Relaxed surfaces of Se6Nb8Ta8InS (Pmm2)

Miller indices refer to the conventional cell with roughly a = 6.7 Å, b = 6.8 Å, c = 9.7 Å. A slab's termination, or an adsorbate's site, needn't be the most stable one. Unless it was free, the lattice is the bulk crystal's, which may come from another functional.

A (001) slab (2 In, 16 Nb, 2 S, 12 Se and 16 Ta atoms), relaxed in r2SCAN+rVV10 with the first 24 atoms held:
48
Lattice="6.737 0 0 0 6.7521 0 0 0 32.2817" pbc="T T F"
Ta 0 0 11.842
Ta 3.368 0 11.823
Ta 0 3.376 11.792
Ta 3.368 3.376 11.866
Nb 1.688 1.727 13.501
Nb 5.049 1.727 13.501
Nb 1.688 5.025 13.501
Nb 5.049 5.025 13.501
S 0 3.376 14.391
Se 3.368 0 14.59
Se 3.368 3.376 14.699
In 0 0 15.085
Se 1.686 1.701 17.196
Se 5.051 1.701 17.196
Se 1.686 5.051 17.196
Se 5.051 5.051 17.196
Nb 0 0 18.291
Nb 3.368 0 18.34
Nb 0 3.376 18.345
Nb 3.368 3.376 18.418
Ta 1.687 1.683 20.032
Ta 5.05 1.683 20.032
Ta 1.687 5.069 20.032
Ta 5.05 5.069 20.032
Se 1.688 1.691 7.447
Se 5.049 1.691 7.447
Se 1.688 5.061 7.447
Se 5.049 5.061 7.447
Nb 0 0 8.638
Nb 3.368 0 8.647
Nb 0 3.376 8.628
Nb 3.368 3.376 8.645
Ta 1.684 1.683 10.286
Ta 5.053 1.683 10.286
Ta 1.684 5.069 10.286
Ta 5.053 5.069 10.286
Ta 0 3.376 21.524
Ta 0 0 21.587
Ta 3.368 0 21.571
Ta 3.368 3.376 21.631
Nb 1.683 1.721 23.243
Nb 5.054 1.721 23.243
Nb 1.683 5.032 23.243
Nb 5.054 5.032 23.243
S 0 3.376 24.094
Se 3.368 0 24.337
Se 3.368 3.376 24.5
In 0 0 24.852

A (001) slab (4 In, 32 Nb, 4 S, 24 Se and 32 Ta atoms), relaxed in r2SCAN+rVV10 with the first 56 atoms held:
96
Lattice="9.5382 0 0 0.0214 9.5382 0 0 0 34.3927" pbc="T T F"
Ta 7.156 0.005 12.396
Ta 4.78 2.387 12.396
Ta 9.538 2.382 12.396
Ta 2.397 4.775 12.396
Ta 7.162 4.764 12.396
Ta 0.021 7.156 12.396
Ta 4.78 7.151 12.396
Ta 2.404 9.533 12.396
Ta 2.39 2.385 13.903
Ta 7.159 2.385 13.934
Ta 2.401 7.154 13.934
Ta 7.17 7.154 13.903
Ta 0 0 13.953
Ta 4.769 0 13.977
Ta 0.011 4.769 13.977
Ta 4.78 4.769 13.953
Nb 2.415 0.025 15.612
Nb 0.031 2.415 15.612
Nb 4.749 2.354 15.612
Nb 2.365 4.744 15.612
Nb 7.195 4.794 15.612
Nb 9.529 7.123 15.612
Nb 4.81 7.184 15.612
Nb 7.144 9.513 15.612
S 2.39 2.385 16.502
S 7.17 7.154 16.502
Se 7.159 2.385 16.701
Se 2.401 7.154 16.701
Se 4.769 0 16.81
Se 0.011 4.769 16.81
In 0 0 17.196
In 4.78 4.769 17.196
Se 2.395 0.008 19.307
Se 0.013 2.395 19.307
Se 4.766 2.374 19.307
Se 2.385 4.761 19.307
Se 7.175 4.777 19.307
Se 9.546 7.143 19.307
Se 4.793 7.164 19.307
Se 7.165 9.53 19.307
Nb 0 0 20.402
Nb 4.78 4.769 20.402
Nb 4.769 0 20.529
Nb 2.39 2.385 20.456
Nb 7.159 2.385 20.451
Nb 0.011 4.769 20.529
Nb 2.401 7.154 20.451
Nb 7.17 7.154 20.456
Ta 7.156 0.005 22.143
Ta 4.78 2.387 22.143
Ta 9.538 2.382 22.143
Ta 2.397 4.775 22.143
Ta 7.162 4.764 22.143
Ta 0.021 7.156 22.143
Ta 4.78 7.151 22.143
Ta 2.404 9.533 22.143
In 0 0 7.585
Se 2.389 0 9.539
Se 7.149 0 9.539
Se 0.006 2.389 9.539
Se 0.016 7.149 9.539
Se 4.774 2.379 9.565
Se 2.39 4.769 9.565
Se 7.17 4.77 9.565
Se 4.786 7.159 9.565
Nb 2.385 2.38 10.736
Nb 4.78 4.769 10.746
Nb 7.175 7.159 10.736
Nb 0 0 10.775
Nb 4.769 0 10.77
Nb 7.164 2.379 10.756
Nb 0.011 4.769 10.77
Nb 2.395 7.159 10.756
Ta 2.387 2.381 23.636
Ta 7.173 7.157 23.636
Ta 0 0 23.702
Ta 4.769 0 23.734
Ta 7.162 2.381 23.677
Ta 0.011 4.769 23.734
Ta 4.78 4.769 23.7
Ta 2.397 7.157 23.677
Nb 2.362 0.021 25.317
Nb 4.744 2.343 25.345
Nb 0.026 2.362 25.317
Nb 2.354 4.739 25.345
Nb 7.205 4.799 25.345
Nb 4.815 7.195 25.345
Nb 9.533 7.176 25.317
Nb 7.198 9.517 25.317
S 2.341 2.336 26.221
S 7.219 7.202 26.221
Se 7.204 2.339 26.444
Se 2.355 7.199 26.444
Se 4.769 0 26.598
Se 0.011 4.769 26.598
In 4.78 4.769 26.911

A (001) slab (1 In, 8 Nb, 1 S, 6 Se and 8 Ta atoms), relaxed in RPBE with the first 12 atoms held:
24
Lattice="6.7972 0 0 0 6.8155 0 0 0 22.7644" pbc="T T F"
In 0 0 6.197
Se 3.399 3.408 6.655
Se 3.399 0 6.815
S 0 3.408 7.079
Nb 1.699 1.741 7.943
Nb 5.098 1.741 7.943
Nb 1.699 5.075 7.943
Nb 5.098 5.075 7.943
Ta 0 0 9.589
Ta 3.399 0 9.616
Ta 3.399 3.408 9.578
Ta 0 3.408 9.675
Ta 1.7 1.696 11.18
Ta 5.097 1.696 11.18
Ta 1.7 5.119 11.18
Ta 5.097 5.119 11.18
Nb 0 0 12.843
Nb 3.399 0 12.825
Nb 3.399 3.408 12.84
Nb 0 3.408 12.858
Se 1.705 1.709 14.06
Se 5.092 1.709 14.06
Se 1.705 5.107 14.06
Se 5.092 5.107 14.06

A (001) slab with H added as an adsorbate (1 H, 1 In, 8 Nb, 1 S, 6 Se and 8 Ta atoms), relaxed in RPBE with the first 12 atoms held:
25
Lattice="6.7972 0 0 0 6.8155 0 0 0 22.7644" pbc="T T F"
Se 1.705 1.709 6.204
Se 5.092 1.709 6.204
Se 1.705 5.107 6.204
Se 5.092 5.107 6.204
Nb 0 0 7.422
Nb 3.399 0 7.44
Nb 0 3.408 7.406
Nb 3.399 3.408 7.424
Ta 1.7 1.696 9.085
Ta 5.097 1.696 9.085
Ta 1.7 5.119 9.085
Ta 5.097 5.119 9.085
Ta 0 3.408 10.593
Ta 3.398 6.814 10.65
Ta 0 -0.001 10.681
Ta 3.398 3.409 10.66
Nb 1.718 1.759 12.304
Nb 5.079 1.76 12.301
Nb 1.717 5.056 12.308
Nb 5.08 5.055 12.304
S 6.796 3.404 13.198
Se 3.401 0 13.46
Se 3.399 3.407 13.603
In 0 0.003 13.949
H 0 6.8 15.691

A (001) slab with H added as an adsorbate (1 H, 1 In, 8 Nb, 1 S, 6 Se and 8 Ta atoms), relaxed in RPBE with the first 12 atoms held:
25
Lattice="6.7972 0 0 0 6.8155 0 0 0 22.7644" pbc="T T F"
Se 1.705 1.709 6.204
Se 5.092 1.709 6.204
Se 1.705 5.107 6.204
Se 5.092 5.107 6.204
Nb 0 0 7.422
Nb 3.399 0 7.44
Nb 0 3.408 7.406
Nb 3.399 3.408 7.424
Ta 1.7 1.696 9.085
Ta 5.097 1.696 9.085
Ta 1.7 5.119 9.085
Ta 5.097 5.119 9.085
Ta 3.399 0.001 10.643
Ta 0 3.408 10.585
Ta 3.401 3.404 10.692
Ta 0.003 6.813 10.691
Nb 5.109 1.73 12.313
Nb 1.697 1.763 12.33
Nb 5.069 5.068 12.316
Nb 1.687 5.088 12.385
S 6.765 3.426 13.164
Se 3.385 0.028 13.427
Se 3.402 3.402 13.621
In 6.78 0.04 14.125
H 1.332 5.384 14.248

A (001) slab (1 In, 8 Nb, 1 S, 6 Se and 8 Ta atoms), relaxed in RPBE with the first 12 atoms held:
24
Lattice="6.7972 0 0 0 6.8155 0 0 0 22.7644" pbc="T T F"
Se 1.705 1.709 6.204
Se 5.092 1.709 6.204
Se 1.705 5.107 6.204
Se 5.092 5.107 6.204
Nb 0 0 7.422
Nb 3.399 0 7.44
Nb 0 3.408 7.406
Nb 3.399 3.408 7.424
Ta 1.7 1.696 9.085
Ta 5.097 1.696 9.085
Ta 1.7 5.119 9.085
Ta 5.097 5.119 9.085
Ta 3.399 0 10.65
Ta 0 3.408 10.591
Ta 0 0 10.678
Ta 3.399 3.408 10.688
Nb 1.702 1.744 12.323
Nb 5.095 1.744 12.324
Nb 1.702 5.071 12.323
Nb 5.095 5.072 12.324
S 0 3.408 13.186
Se 3.398 0 13.449
Se 3.398 3.408 13.617
In 6.795 0.001 14.058
